Relaxed structures from a DFT study of these cases:
- Sn on Ga's site with added F near the interface of amorphous Al2O3 on amorphous InGaZnO4
- Sn on Ga's site near the interface of amorphous Al2O3 on amorphous InGaZnO4

They can include metastable forms and reference structures, such as a clean host or a free molecule. Learned potentials proposed many of the starting structures, and made any amorphous part.

A periodic cell (Al52FGa19In20O158SnZn20), relaxed in r2SCAN:
271
Lattice="11 0 0 0 11 0 0 0 25.6374" pbc="T T T"
Ga 8.309 3.777 0.331
O 7.631 9.468 0.254
O 0.319 9.915 0.25
Zn 7.01 0.282 0.467
In 2.592 3.935 0.482
Zn 3.629 0.562 0.557
O 5.709 7.223 0.757
Ga 5.708 5.297 1.091
In 9.463 9.054 1.135
O 5.928 3.248 1.171
O 8.946 5.347 1.155
In 10.944 6.121 1.152
In 3.525 7.461 1.157
O 1.376 7.711 1.151
O 3.853 5.365 1.341
O 3.432 9.765 1.365
O 3.136 2.183 1.568
O 9.098 2.644 1.583
Zn 0.005 2.842 1.665
O 0.508 0.94 1.776
Zn 1.577 9.657 1.813
O 5.85 0.362 2.033
O 0.919 4.451 2.184
Ga 5.927 2.099 2.552
O 9.8 7.48 2.622
O 9.003 10.479 2.611
O 6.355 5.512 2.907
In 4.673 9.921 3.037
Zn 8.499 5.799 3.05
Ga 10.57 0.224 3.191
O 4.141 7.826 3.247
Ga 2.923 1.904 3.351
Zn 8.889 2.768 3.498
O 0.66 9.67 3.569
O 1.337 6.692 3.804
O 3.231 0.175 3.924
O 7.212 1.931 3.854
O 4.652 2.565 3.853
Ga 1.424 4.812 3.933
Zn 5.01 4.581 4.021
Ga 10.998 7.909 3.992
O 6.375 9.318 4.01
In 6.048 7.301 4.168
O 1.687 2.812 4.304
O 9.207 4.451 4.31
In 7.68 10.89 4.328
O 10.065 1.39 4.493
O 3.224 4.99 4.612
Zn 3.092 7.018 4.76
Zn 2.103 10.097 4.944
O 7.887 6.798 5.016
Ga 5.576 2.164 5.527
Zn 10.993 2.764 5.598
O 6.085 3.984 5.616
O 0.714 4.662 5.727
O 8.94 10.018 5.725
O 10.745 7.913 5.819
O 6.394 0.608 5.917
O 4.93 6.711 5.871
In 8.143 4.858 6.016
O 2.659 8.515 5.973
In 2.649 3.73 6.266
O 1.029 10.665 6.539
O 3.998 2.044 6.588
In 8.586 8.145 6.593
Zn 0.054 6.092 6.766
In 9.952 0.363 6.985
O 9.616 2.513 7.064
O 1.333 2.356 7.16
Zn 5.496 5.044 7.228
Zn 2.547 0.722 7.329
Sn 1.111 8.775 7.289
O 9.222 6.231 7.397
In 4.596 7.966 7.491
O 6.749 8.629 7.703
O 4.213 10.05 7.67
In 6.233 10.783 7.826
O 7.345 4.379 7.903
O 3.745 4.278 7.958
O 1.258 6.952 8.012
F 10.194 9.189 8.054
O 8.238 0.336 8.256
In 8.011 2.481 8.545
O 5.964 1.873 8.636
Ga 4.227 2.511 8.572
O 5.228 6.245 8.714
In 0.187 2.843 8.841
O 10.783 0.788 9.133
Zn 8.638 5.409 9.088
O 3.189 0.995 9.174
O 1.839 9.415 9.19
Ga 3.782 10.121 9.598
O 9.428 3.678 9.695
O 4.36 8.293 9.739
Ga 4 5.293 9.805
Zn 1.27 7.593 9.891
In 6.498 8.24 9.896
O 1.53 3.876 9.992
O 5.66 10.501 10.066
O 8.385 8.989 10.225
In 9.156 10.846 10.179
O 4.287 3.408 10.279
Zn 1.132 10.895 10.329
O 7.8 6.531 10.417
Zn 5.995 1.388 10.597
O 7.961 1.543 10.658
O 2.648 6.422 10.65
O 10.739 6.8 10.804
Ga 2.702 2.892 11.14
Ga 9.162 7.628 11.218
O 10.676 9.915 11.377
O 1.778 1.344 11.468
O 4.939 5.816 11.521
In 0.994 5.235 11.626
Zn 6.742 5.431 11.635
Ga 4.075 7.589 11.568
O 3.351 9.652 11.685
In 9.117 2.801 11.801
O 5.89 8.357 12.057
O 5.085 1.34 12.274
Zn 5.165 10.354 12.297
O 10.896 3.556 12.379
O 8.171 4.567 12.41
O 2.659 4.094 12.534
O 10 1.031 12.905
Ga 0.843 1.352 13.025
O 8.7 8.258 12.96
Ga 2.389 9.222 13.238
Ga 10.26 9.583 13.154
Zn 4.154 4.98 13.257
O 3.372 7.497 13.29
O 0.696 8.384 13.463
Ga 5.846 2.216 13.647
Ga 6.907 8.503 13.63
O 0.475 5.644 13.666
O 7.702 2.281 13.801
O 5.859 4.074 13.836
O 1.512 10.824 13.856
O 6.39 10.257 13.973
Al 7.796 4.123 14.074
Al 0.078 4.009 14.15
O 0.984 2.504 14.397
Al 0.65 7.06 14.618
O 9.647 10.105 14.795
In 9.271 1.204 14.906
O 9.441 3.745 14.898
O 7.594 5.676 14.979
O 3.233 9.344 15.002
Al 3.722 7.594 15.148
O 5.871 7.664 15.115
O 4.178 5.787 15.203
O 5.31 1.542 15.321
Al 6.205 0.008 15.564
O 2.061 6.85 15.609
Al 2.022 10.518 15.562
Al 5.895 5.763 15.663
O 10.296 7.3 15.704
O 3.112 3.488 15.811
Al 2.508 5.145 16.031
Al 1.471 2.576 16.109
O 0.701 4.322 16.071
Al 8.711 6.577 16.081
O 7.786 0.434 16.229
Al 9.952 9.041 16.203
O 2.327 1.05 16.302
O 8.249 8.325 16.331
Al 4.628 2.834 16.392
O 0.658 9.676 16.354
O 10.585 1.93 16.576
O 5.814 4.171 16.632
Al 9.848 3.623 16.719
O 5.586 9.818 16.705
Al 6.561 8.28 16.839
O 8.975 5.199 17.19
O 4.027 7.732 17.235
O 8.094 2.884 17.295
O 6.713 6.434 17.294
Al 7.292 4.426 17.582
O 2.862 10.252 17.746
Al 7.891 1.22 17.799
O 2.557 5.301 17.807
Al 4.303 9.363 17.821
O 4.362 2.045 17.927
Al 1.139 9.654 18.049
Al 2.712 1.124 18.134
O 1.607 2.647 18.052
Al 2.813 6.955 18.297
O 10.217 9.154 18.402
O 10.371 3.582 18.519
Al 10.917 1.835 18.593
Al 1.196 4.377 18.609
O 1.44 8.014 18.552
O 6.733 8.558 18.649
O 6.491 0.571 18.653
O 9.338 0.857 18.746
O 0.911 0.252 18.806
O 0.153 5.82 18.85
Al 7.225 6.858 19.1
Al 9.488 5.127 19.183
Al 10.747 7.506 19.215
O 7.483 4.836 19.3
O 8.974 6.925 19.278
Al 5.164 1.591 19.472
O 4.596 9.401 19.639
Al 9.52 10.324 19.591
Al 6.411 10.019 19.775
O 3.389 0.981 19.879
O 3.499 6.798 19.924
O 1.901 4.3 20.32
O 5.991 6.468 20.337
O 0.474 1.958 20.417
O 6.049 2.877 20.434
O 8.039 10.162 20.463
Al 0.994 0.243 20.687
Al 4.87 7.822 20.748
Al 6.2 4.7 20.771
O 2.116 9.812 20.831
O 5.615 0.426 20.883
O 9.793 4.802 20.914
Al 3.792 10.553 20.904
Al 2.971 5.534 21.03
O 0.141 7.557 20.955
O 10.48 10.374 21.034
Al 1.311 3.052 21.447
O 6.218 8.841 21.473
O 4.404 4.644 21.613
Al 6.645 1.734 21.809
Al 0.062 5.872 21.776
Al 1.701 8.223 21.758
O 3.633 8.234 22.031
O 1.826 6.315 22.128
Al 7.637 9.655 22.109
O 8.326 2.397 22.235
O 7.238 4.917 22.287
Al 8.933 4.262 22.38
O 1.015 0.509 22.497
O 2.712 2.515 22.483
O 0.409 3.984 22.622
O 3.882 10.961 22.712
Al 10.641 10.268 22.843
Al 4.168 3.438 22.895
O 7.026 0.135 22.983
O 9.09 9.11 22.979
O 5.666 2.518 23.086
O 9.806 6.007 23.069
Al 2.489 0.895 23.265
O 0.795 8.889 23.271
Al 6.618 5.783 23.71
O 5.056 6.446 23.663
Al 4.15 7.9 23.668
Al 5.373 10.812 23.664
Al 9.284 7.508 23.779
Al 8.775 1.783 23.852
O 10.038 0.557 24.174
O 9.342 3.596 24.222
O 7.596 7.19 24.231
Al 0.133 3.927 24.329
O 5.373 9.134 24.27
O 4.087 3.52 24.67
O 2.822 7.979 24.782
O 2.166 0.553 24.918
Al 5.751 2.695 24.975
Al 1.062 8.397 25.015
O 5.223 0.868 25.084
O 7.541 1.986 25.13
O 6.72 4.631 25.091
O 1.017 5.146 25.215
O 10.278 7.675 25.245
Al 6.562 8.232 25.25
O 0.6 2.574 25.363
Al 0.482 0.735 25.509

A periodic cell (Al52FGa19In20O158SnZn20), relaxed in r2SCAN:
271
Lattice="11 0 0 0 11 0 0 0 25.6374" pbc="T T T"
O 7.572 9.448 0.216
O 0.292 9.9 0.213
Ga 8.299 3.791 0.285
In 2.564 3.93 0.44
Zn 6.963 0.252 0.561
O 5.711 7.138 0.623
Zn 3.547 0.542 0.666
In 3.567 7.447 1.015
In 9.423 9.059 1.031
Ga 5.685 5.267 1.083
O 8.932 5.377 1.091
O 1.376 7.685 1.138
O 5.839 3.204 1.155
In 10.924 6.131 1.205
O 3.827 5.344 1.274
O 3.36 9.736 1.457
O 3.08 2.229 1.603
O 9.09 2.69 1.55
Zn 10.995 2.893 1.613
O 0.418 0.972 1.718
Zn 1.486 9.618 1.79
O 5.844 0.241 2.248
O 0.895 4.47 2.23
O 8.847 10.604 2.372
Ga 5.822 2.078 2.542
O 9.64 7.576 2.601
O 6.378 5.5 2.872
Zn 8.435 5.841 2.981
O 4.317 7.588 3.002
Ga 10.384 0.315 3.07
In 4.332 9.767 3.314
Ga 2.858 2.058 3.401
Zn 8.837 2.918 3.447
O 0.41 9.729 3.46
O 7.213 1.97 3.751
O 0.992 6.719 3.84
O 3.034 0.324 3.861
O 4.635 2.637 3.877
In 7.343 10.791 3.899
Zn 4.986 4.638 4.005
Ga 1.246 4.831 4.025
Ga 10.729 8.039 4.048
O 9.345 4.576 4.202
Zn 2.889 7.041 4.211
In 6.002 7.237 4.308
O 10.07 1.492 4.439
O 1.641 2.939 4.432
O 6.03 9.306 4.365
O 3.175 5.127 4.553
Zn 1.796 10.193 4.76
O 7.908 6.834 5.03
O 3.095 8.76 4.991
O 8.675 9.986 5.342
Ga 5.698 2.379 5.524
O 6.206 4.156 5.528
Zn 0.07 2.831 5.761
O 0.782 4.858 5.909
O 10.681 8.281 5.916
O 6.697 0.904 5.964
In 8.306 4.841 6.002
In 8.964 0.837 6.216
O 5.04 6.836 6.161
In 2.73 4.02 6.385
O 4.108 2.316 6.578
In 8.545 8.211 6.575
O 1.775 10.511 6.563
O 9.289 2.871 6.745
Zn 0.259 6.485 6.758
In 3.854 8.372 6.897
Zn 2.779 0.978 7.137
O 1.36 2.561 7.282
F 10.605 0.178 7.404
Zn 5.597 5.459 7.446
O 9.389 6.312 7.352
O 4.308 10.408 7.363
O 1.706 7.614 7.619
Sn 0.637 9.376 7.641
In 6.3 10.863 7.767
O 7.332 4.563 7.886
O 7.031 8.847 7.873
O 3.94 4.508 8.009
O 8.255 0.549 8.207
In 7.987 2.683 8.599
Ga 4.346 2.768 8.616
O 5.996 1.94 8.689
O 9.975 9.015 8.713
In 0.299 3.085 8.999
Zn 8.549 5.601 9.027
O 4.098 8.363 9.042
O 3.266 1.198 9.143
Ga 3.813 10.248 9.228
O 5.822 6.186 9.332
O 1.839 9.811 9.327
O 9.45 3.865 9.608
Zn 2.215 7.644 9.589
In 6.235 8.194 9.712
O 5.609 10.417 9.924
In 9.332 10.948 9.905
O 10.875 1.286 9.96
O 1.782 3.964 10.083
Zn 1.603 0.512 10.212
O 8.287 7.071 10.287
Ga 9.946 7.922 10.258
O 4.534 3.463 10.432
Ga 4.666 5.323 10.438
O 0.469 6.962 10.431
Zn 6.078 1.315 10.602
O 8.024 1.541 10.617
O 3.172 6.46 10.816
Ga 2.906 3.023 11.29
O 9.723 9.441 11.347
In 9.208 2.805 11.745
In 1.266 5.407 11.655
O 2.202 1.418 11.776
O 3.347 9.389 11.845
Zn 7.527 6.268 12.014
Ga 4.2 7.551 12.021
O 5.869 8.511 11.984
O 5.426 5.962 12.086
O 10.954 3.743 12.19
O 5.182 1.271 12.278
O 8.131 4.515 12.409
Zn 4.992 10.363 12.362
O 2.856 4.274 12.601
O 10.133 1.145 12.886
Ga 0.958 1.311 13.121
Ga 9.783 8.981 13.146
O 8.297 7.771 13.232
O 0.533 8.291 13.444
Ga 2.269 9.148 13.353
Zn 4.363 4.927 13.498
O 3.229 7.375 13.541
Ga 5.927 2.057 13.724
O 0.612 5.618 13.71
O 7.779 2.198 13.825
Ga 6.688 8.466 13.783
Al 0.009 4.009 13.948
O 5.88 3.862 14.048
O 1.518 10.778 13.955
Al 7.759 4.07 14.078
O 6.248 10.222 14.066
O 1.017 2.634 14.369
Al 0.651 7.01 14.695
O 9.484 9.941 14.656
In 9.295 1.069 14.849
O 9.473 3.861 14.856
O 7.473 5.599 15.045
O 3.128 9.266 15.12
O 5.735 7.632 15.229
O 5.308 1.466 15.404
O 4.134 5.729 15.379
Al 3.654 7.541 15.351
O 10.214 7.251 15.662
Al 1.964 10.464 15.688
Al 6.177 10.944 15.677
Al 5.839 5.703 15.845
O 1.983 6.805 15.789
O 3.076 3.435 15.867
Al 1.407 2.559 16.128
Al 2.477 5.084 16.134
Al 8.645 6.503 16.069
Al 9.832 8.988 16.136
O 7.813 0.302 16.252
O 2.254 1.034 16.324
Al 4.593 2.776 16.44
O 0.696 4.29 16.366
O 8.18 8.252 16.379
O 0.487 9.678 16.389
O 10.541 1.891 16.471
Al 9.844 3.597 16.689
O 5.747 4.113 16.793
O 5.529 9.77 16.804
Al 6.506 8.235 16.943
O 8.072 2.801 17.229
O 8.912 5.147 17.209
O 3.97 7.698 17.309
O 6.639 6.409 17.377
Al 7.283 4.308 17.634
O 2.73 10.189 17.709
Al 7.886 1.157 17.794
O 2.589 5.243 17.9
Al 4.196 9.341 17.863
O 4.292 1.951 17.955
O 1.534 2.565 18.116
Al 0.991 9.597 18.098
Al 2.633 1.073 18.17
Al 2.746 6.911 18.352
O 10.28 3.503 18.533
Al 1.123 4.34 18.519
O 10.161 9.095 18.52
O 1.373 7.966 18.583
O 6.474 0.538 18.663
Al 10.877 1.802 18.688
O 6.739 8.516 18.725
O 9.314 0.816 18.767
O 0.089 5.768 18.84
O 0.85 0.204 18.857
Al 7.194 6.799 19.149
Al 9.449 5.052 19.217
O 7.46 4.739 19.339
Al 10.682 7.441 19.264
O 8.928 6.843 19.35
Al 5.11 1.515 19.49
O 4.55 9.358 19.644
Al 9.471 10.297 19.651
Al 6.377 9.979 19.803
O 3.334 0.886 19.908
O 3.458 6.776 19.966
O 1.825 4.282 20.309
O 5.945 6.394 20.351
O 0.418 1.907 20.487
O 5.994 2.8 20.453
O 7.989 10.18 20.52
Al 0.957 0.194 20.736
Al 6.148 4.624 20.773
Al 4.847 7.77 20.751
O 2.05 9.754 20.846
O 5.567 0.353 20.897
O 9.774 4.714 20.944
Al 2.934 5.474 21.025
O 0.106 7.466 20.991
Al 3.741 10.459 20.959
O 10.434 10.346 21.086
Al 1.292 3.031 21.443
O 6.201 8.777 21.473
O 4.363 4.564 21.595
Al 6.602 1.655 21.814
Al 0.069 5.777 21.806
Al 1.66 8.167 21.762
O 3.615 8.282 22.006
Al 7.59 9.613 22.143
O 8.27 2.335 22.241
O 1.839 6.288 22.154
O 7.183 4.85 22.29
Al 8.865 4.194 22.376
O 2.68 2.455 22.467
O 0.989 0.439 22.553
O 0.458 3.995 22.637
O 3.852 10.935 22.76
Al 4.137 3.363 22.878
Al 10.601 10.222 22.875
O 6.982 0.091 23.02
O 9.055 9.071 23.002
O 5.612 2.407 23.106
O 9.799 5.933 23.094
Al 2.459 0.866 23.299
O 0.749 8.829 23.269
O 5.016 6.427 23.568
Al 4.135 7.895 23.62
Al 6.568 5.748 23.695
Al 5.334 10.812 23.729
Al 9.275 7.45 23.758
Al 8.711 1.727 23.862
O 9.991 0.526 24.193
O 9.308 3.55 24.191
O 7.574 7.15 24.172
Al 0.089 3.956 24.321
O 5.341 9.108 24.258
O 4.054 3.477 24.645
O 2.8 7.984 24.734
O 2.148 0.556 24.962
Al 5.71 2.648 24.991
Al 1.032 8.358 24.998
O 6.687 4.588 25.077
O 5.184 0.815 25.2
O 7.497 1.947 25.153
O 0.97 5.154 25.242
O 10.256 7.645 25.234
Al 6.553 8.198 25.189
O 0.582 2.586 25.321
Al 0.44 0.743 25.485

A periodic cell (Al52FGa19In20O158SnZn20, charge +1, net moment 1 μB), relaxed in r2SCAN:
271
Lattice="11 0 0 0 11 0 0 0 25.6374" pbc="T T T"
O 7.583 9.448 0.219
O 0.293 9.897 0.224
Ga 8.306 3.782 0.294
In 2.578 3.931 0.451
Zn 6.975 0.249 0.571
O 5.718 7.14 0.63
Zn 3.552 0.538 0.666
In 3.575 7.446 1.02
In 9.43 9.055 1.044
Ga 5.698 5.267 1.085
O 8.947 5.364 1.098
O 1.386 7.68 1.137
O 5.859 3.201 1.161
In 10.934 6.127 1.198
O 3.841 5.343 1.291
O 3.369 9.736 1.465
O 3.088 2.222 1.605
O 9.098 2.676 1.557
Zn 0.003 2.887 1.621
O 0.43 0.967 1.735
Zn 1.496 9.61 1.79
O 0.903 4.466 2.231
O 5.864 0.239 2.261
O 8.855 10.596 2.399
Ga 5.832 2.076 2.547
O 9.641 7.564 2.604
O 6.389 5.501 2.878
Zn 8.449 5.826 2.984
O 4.323 7.6 3.014
Ga 10.395 0.309 3.086
In 4.367 9.773 3.309
Ga 2.868 2.052 3.402
Zn 8.843 2.907 3.449
O 0.414 9.715 3.453
O 7.212 1.982 3.769
O 1.004 6.721 3.839
O 3.086 0.328 3.882
O 4.639 2.648 3.874
In 7.361 10.802 3.931
Zn 4.985 4.646 3.999
Ga 1.259 4.834 4.02
Ga 10.733 8.031 4.043
O 9.344 4.559 4.219
Zn 2.895 7.052 4.22
In 6.022 7.235 4.301
O 1.656 2.934 4.441
O 6.053 9.303 4.382
O 10.073 1.484 4.463
O 3.176 5.132 4.556
Zn 1.832 10.176 4.722
O 7.917 6.826 5.048
O 3.1 8.758 5.035
O 8.695 9.991 5.387
Ga 5.692 2.377 5.514
O 6.19 4.159 5.546
Zn 0.08 2.829 5.755
O 0.778 4.855 5.899
O 10.675 8.262 5.914
O 6.684 0.899 5.959
In 8.309 4.832 6.012
O 5.047 6.802 6.143
In 9.005 0.824 6.262
In 2.724 4.015 6.376
O 1.558 10.657 6.468
O 4.093 2.309 6.576
In 8.542 8.197 6.596
O 9.325 2.852 6.807
Zn 0.25 6.475 6.751
In 3.876 8.31 6.914
Zn 2.767 0.949 7.092
O 1.349 2.587 7.313
O 4.223 10.383 7.35
Zn 5.591 5.404 7.407
O 9.387 6.285 7.371
O 1.706 7.621 7.607
Sn 0.631 9.377 7.598
F 10.568 0.216 7.669
In 6.237 10.846 7.728
O 6.982 8.834 7.847
O 7.324 4.53 7.886
O 3.909 4.501 8.03
O 8.184 0.526 8.196
Ga 4.302 2.745 8.609
In 7.944 2.656 8.615
O 5.95 1.924 8.692
O 9.958 8.959 8.666
In 0.22 3.101 8.97
Zn 8.524 5.572 9.035
O 3.223 1.188 9.118
O 4.066 8.345 9.056
Ga 3.763 10.233 9.228
O 5.813 6.182 9.29
O 1.798 9.836 9.296
Zn 2.195 7.637 9.577
O 9.388 3.837 9.665
In 6.221 8.186 9.695
In 9.347 10.914 9.821
O 5.565 10.392 9.896
Zn 1.544 0.57 10.146
O 10.797 1.363 10.086
O 1.625 3.934 10.222
Ga 9.938 7.903 10.233
O 8.277 7.056 10.281
O 4.468 3.459 10.43
Ga 4.657 5.311 10.38
O 0.472 6.964 10.433
Zn 6.037 1.256 10.578
O 7.978 1.458 10.605
O 3.17 6.438 10.807
Ga 2.875 3.024 11.326
O 9.731 9.433 11.308
In 1.297 5.474 11.701
O 2.194 1.393 11.753
In 9.177 2.639 11.763
O 3.353 9.362 11.825
O 5.452 5.932 12.041
Zn 7.539 6.272 12.007
Ga 4.218 7.535 11.995
O 5.88 8.496 11.979
O 5.164 1.25 12.268
O 10.751 3.841 12.351
O 8.263 4.531 12.415
Zn 4.985 10.342 12.36
O 2.828 4.269 12.651
O 10.165 1.072 12.888
Ga 0.989 1.214 13.116
Ga 9.794 8.992 13.112
O 8.312 7.772 13.216
Ga 2.296 9.117 13.345
O 0.542 8.298 13.431
Zn 4.395 4.915 13.466
O 3.249 7.341 13.516
Ga 5.954 2.034 13.687
O 7.818 2.172 13.737
O 0.555 5.657 13.677
Ga 6.706 8.464 13.777
O 5.941 3.852 13.963
O 1.567 10.733 13.974
Al 7.798 4.058 14.079
O 6.258 10.217 14.059
Al 0.068 4.057 14.209
O 1.031 2.577 14.299
O 9.494 9.93 14.641
Al 0.651 7.033 14.693
In 9.314 1.053 14.847
O 9.431 3.795 14.905
O 7.497 5.598 15.029
O 3.171 9.235 15.106
O 5.754 7.62 15.223
Al 3.68 7.517 15.334
O 5.343 1.475 15.38
O 4.161 5.707 15.355
O 10.223 7.24 15.674
Al 2.014 10.425 15.711
Al 6.185 10.938 15.671
O 3.098 3.419 15.84
Al 5.864 5.712 15.832
O 2.004 6.791 15.751
Al 1.437 2.539 16.078
O 0.69 4.29 16.056
Al 2.489 5.069 16.091
Al 8.647 6.502 16.087
Al 9.847 8.981 16.121
O 7.823 0.315 16.239
O 2.275 1.02 16.309
Al 4.613 2.768 16.427
O 8.193 8.259 16.375
O 0.504 9.658 16.38
O 10.564 1.885 16.472
Al 9.791 3.551 16.714
O 5.772 4.107 16.756
O 5.538 9.761 16.797
Al 6.524 8.234 16.943
O 8.924 5.135 17.215
O 8.077 2.795 17.264
O 3.983 7.665 17.303
O 6.673 6.4 17.366
Al 7.283 4.314 17.643
O 2.744 10.167 17.67
Al 7.892 1.139 17.802
O 4.31 1.949 17.942
O 2.533 5.218 17.861
Al 4.206 9.314 17.857
O 1.55 2.599 18.059
Al 1 9.586 18.094
Al 2.647 1.073 18.152
Al 2.749 6.882 18.343
O 10.324 3.509 18.509
O 10.187 9.097 18.533
O 1.387 7.953 18.572
O 6.481 0.523 18.658
Al 10.9 1.79 18.652
Al 1.167 4.315 18.652
O 6.747 8.506 18.722
O 0.89 0.214 18.826
O 9.336 0.806 18.753
O 0.119 5.75 18.873
Al 9.462 5.052 19.22
Al 7.21 6.794 19.157
O 7.474 4.742 19.344
O 8.949 6.841 19.333
Al 10.704 7.437 19.271
Al 5.122 1.51 19.486
O 4.551 9.345 19.636
Al 9.478 10.292 19.655
Al 6.381 9.966 19.808
O 3.343 0.884 19.887
O 3.466 6.74 19.954
O 5.954 6.387 20.348
O 0.453 1.918 20.449
O 1.876 4.252 20.351
O 6.007 2.795 20.45
O 7.996 10.178 20.518
Al 0.977 0.201 20.721
Al 4.85 7.76 20.746
Al 6.159 4.619 20.787
O 2.063 9.756 20.838
O 5.568 0.348 20.889
O 9.787 4.707 20.943
O 0.116 7.471 20.997
Al 3.754 10.463 20.951
Al 2.959 5.475 21.065
O 10.452 10.36 21.076
Al 1.304 3.001 21.481
O 6.207 8.774 21.458
O 4.386 4.561 21.616
Al 6.613 1.648 21.819
Al 0.07 5.781 21.818
Al 1.668 8.173 21.77
O 3.618 8.259 22
Al 7.596 9.607 22.144
O 8.282 2.331 22.244
O 1.838 6.284 22.163
O 7.197 4.848 22.295
Al 8.878 4.191 22.384
O 1 0.467 22.533
O 2.701 2.449 22.488
O 0.455 3.982 22.645
O 3.861 10.923 22.756
Al 4.156 3.359 22.897
Al 10.612 10.235 22.87
O 6.984 0.085 23.012
O 9.068 9.071 22.992
O 5.626 2.398 23.112
O 9.798 5.934 23.092
Al 2.471 0.854 23.305
O 0.766 8.85 23.269
O 5.024 6.423 23.571
Al 4.144 7.891 23.622
Al 6.579 5.747 23.701
Al 5.342 10.809 23.733
Al 9.28 7.454 23.76
Al 8.726 1.727 23.867
O 10.006 0.525 24.188
O 9.318 3.546 24.199
O 7.58 7.154 24.174
Al 0.099 3.941 24.333
O 5.352 9.104 24.255
O 4.072 3.475 24.66
O 2.809 7.986 24.735
O 2.151 0.536 24.963
Al 5.724 2.641 25
Al 1.04 8.363 25
O 6.7 4.589 25.084
O 5.193 0.809 25.206
O 7.509 1.939 25.156
O 0.984 5.144 25.243
O 10.267 7.645 25.231
Al 6.562 8.2 25.195
O 0.591 2.574 25.332
Al 0.447 0.736 25.497
